Relaxed crystal structures

MgBr2·2H2O (C2/m), relaxed in r2SCAN+D3:
{"group": "C2/m", "cell": {"a": 7.649, "b": 8.677, "c": 3.852, "beta": 98.85}, "sites": [["Mg", "2a", 0, 0, 0], ["O", "4g", 0, 0.232, 0], ["H", "8j", 0.0796, 0.2989, 0.1537], ["Br", "4i", 0.249, 0, 0.5593]]}

Mg(OH)Br (P63mc), relaxed in r2SCAN+D3:
{"group": "P6_3mc", "cell": {"a": 3.479, "c": 10.579}, "sites": [["Mg", "2b", "1/3", "2/3", 0], ["O", "2a", 0, 0, 0.0665], ["H", "2a", 0, 0, 0.1582], ["Br", "2b", "1/3", "2/3", 0.3288]]}

Mg(OH)2·H2O (C2), relaxed in r2SCAN+D3:
{"group": "C2", "cell": {"a": 5.433, "b": 3.101, "c": 7.332, "beta": 87.51}, "sites": [["Mg", "2a", 0, 0, 0], ["O", "4c", 0.3205, -0.0058, 0.1431], ["H", "4c", 0.3714, 0.0407, 0.2654], ["O", "2b", 0, 0.7115, 0.5], ["H", "4c", 0.1004, -0.0974, 0.4234]]}

Mg(OH)2·H2O (P1), relaxed in r2SCAN+D3:
{"group": "P1", "cell": {"a": 3.159, "b": 3.079, "c": 7.226, "alpha": 88.67, "beta": 87.91, "gamma": 119.55}, "sites": [["Mg", "1a", 0, 0, 0], ["O", "1a", 0.6324, 0.3277, 0.1559], ["O", "1a", 0.362, 0.6904, 0.8646], ["O", "1a", 0.1291, 0.3782, 0.4828], ["H", "1a", 0.7497, 0.2826, 0.2721], ["H", "1a", 0.3464, 0.6571, 0.7328], ["H", "1a", 0.3404, 0.4316, 0.3721], ["H", "1a", 0.0438, 1.0455, 0.5287]]}

Mg(OH)2·H2O (P1), relaxed in r2SCAN+D3:
{"group": "P1", "cell": {"a": 5.414, "b": 3.092, "c": 7.722, "alpha": 95.16, "beta": 89.26, "gamma": 89.74}, "sites": [["Mg", "1a", 0, 0, 0], ["Mg", "1a", 0.4916, 0.5004, 0.0168], ["O", "1a", 0.3224, 1.0261, 0.1416], ["O", "1a", 0.8273, 0.5299, 0.1307], ["O", "1a", 0.6592, -0.0613, 0.8569], ["O", "1a", 0.1711, 0.4652, 0.8676], ["O", "1a", 0.3477, 0.3458, 0.5032], ["O", "1a", 0.8305, 0.5446, 0.5518], ["H", "1a", 0.3224, 0.0956, 0.2655], ["H", "1a", 0.8333, 0.5668, 0.2551], ["H", "1a", 0.5577, 0.0229, 0.7643], ["H", "1a", 0.2076, 0.435, 0.745], ["H", "1a", 0.2722, 0.619, 0.4809], ["H", "1a", 0.5259, 0.4106, 0.5079], ["H", "1a", 0.8039, 0.6409, 0.6772], ["H", "1a", 0.9114, 0.2647, 0.5495]]}

Mg(OH)2·H2O (P21), relaxed in r2SCAN+D3:
{"group": "P2_1", "cell": {"a": 5.367, "b": 3.12, "c": 7.108, "beta": 86.15}, "sites": [["Mg", "2a", 0.7519, 0, -0.0176], ["O", "2a", 0.0646, 0.0084, 0.163], ["O", "2a", 0.5865, 0.5016, 0.1356], ["O", "2a", 0.2655, 0.722, 0.502], ["H", "2a", -0.0367, 0.0825, 0.276], ["H", "2a", 0.6259, 0.4756, 0.2647], ["H", "2a", 0.2126, 0.7904, 0.376], ["H", "2a", 0.356, 0.4546, 0.4878]]}

Mg(OH)2·H2O (P1), relaxed in r2SCAN+D3:
{"group": "P1", "cell": {"a": 5.414, "b": 3.102, "c": 7.301, "alpha": 88.63, "beta": 104.06, "gamma": 89.9}, "sites": [["Mg", "1a", 0.9963, 0, 0.989], ["Mg", "1a", 0.4974, 0.4988, -0.0025], ["O", "1a", 0.3828, 0.0016, 0.154], ["O", "1a", 0.872, 0.4984, 0.1289], ["O", "1a", 0.1245, 0.502, 0.8529], ["O", "1a", 0.6045, -0.0051, 0.8327], ["O", "1a", 0.1945, 0.1883, 0.4853], ["O", "1a", 0.7335, 0.7367, 0.5099], ["H", "1a", 0.497, 0.9122, 0.2722], ["H", "1a", 0.9353, 0.4758, 0.2634], ["H", "1a", 0.1044, 0.4928, 0.719], ["H", "1a", 0.4733, 1.0702, 0.7205], ["H", "1a", 0.2536, 0.1359, 0.3714], ["H", "1a", 0.0766, 0.9554, 0.4912], ["H", "1a", 0.7041, 0.7703, 0.6373], ["H", "1a", 0.7171, 0.4313, 0.487]]}

Mg(OH)2·H2O (P21), relaxed in r2SCAN+D3:
{"group": "P2_1", "cell": {"a": 5.443, "b": 3.076, "c": 7.234, "beta": 85.68}, "sites": [["Mg", "2a", 0.7481, 0, 1.0049], ["O", "2a", 0.0659, 0.0113, 0.1499], ["O", "2a", 0.5627, 0.5052, 0.1424], ["O", "2a", 0.7576, 0.2648, 0.4849], ["H", "2a", 0.1277, 0.9226, 0.2657], ["H", "2a", 0.5647, 0.4789, 0.274], ["H", "2a", 0.8684, 0.2417, 0.3724], ["H", "2a", 0.7006, 0.969, 0.5046]]}

Mg(OH)2·H2O (C2), relaxed in r2SCAN+D3:
{"group": "C2", "cell": {"a": 15.013, "b": 3.07, "c": 5.456, "beta": 106.76}, "sites": [["Mg", "2a", 0, 0, 0], ["Mg", "2b", 0, 0.4952, 0.5], ["O", "4c", 0.0678, 0.9999, 0.38], ["O", "4c", 0.0792, 0.5126, 0.8969], ["O", "4c", 0.2393, 0.7616, 0.7419], ["H", "4c", 0.1339, 0.9699, 0.4474], ["H", "4c", 0.1369, 0.4199, 0.0174], ["H", "4c", 0.1837, 0.7334, 0.8014], ["H", "4c", 0.2498, 0.4658, 0.6952]]}

Mg(OH)2 (Fdd2), relaxed in r2SCAN+D3:
{"group": "Fdd2", "cell": {"a": 6.012, "b": 8.06, "c": 5.986}, "sites": [["Mg", "8a", 0, 0, 0], ["O", "16b", 0.9986, 0.2539, 0.0078], ["H", "16b", 0.9043, 0.3251, 0.1001]]}

Mg(OH)2 (Fdd2), relaxed in rVV10:
{"group": "Fdd2", "cell": {"a": 6.118, "b": 8.138, "c": 6.092}, "sites": [["Mg", "8a", 0, 0, 0], ["O", "16b", 0.9991, 0.2546, 0.0091], ["H", "16b", 0.9043, 0.3251, 0.101]]}

Mg(OH)2 (P-3m1), relaxed in rVV10:
{"group": "P-3m1", "cell": {"a": 3.178, "c": 4.678}, "sites": [["Mg", "1a", 0, 0, 0], ["O", "2d", "1/3", "2/3", 0.223], ["H", "2d", "1/3", "2/3", 0.4304]]}
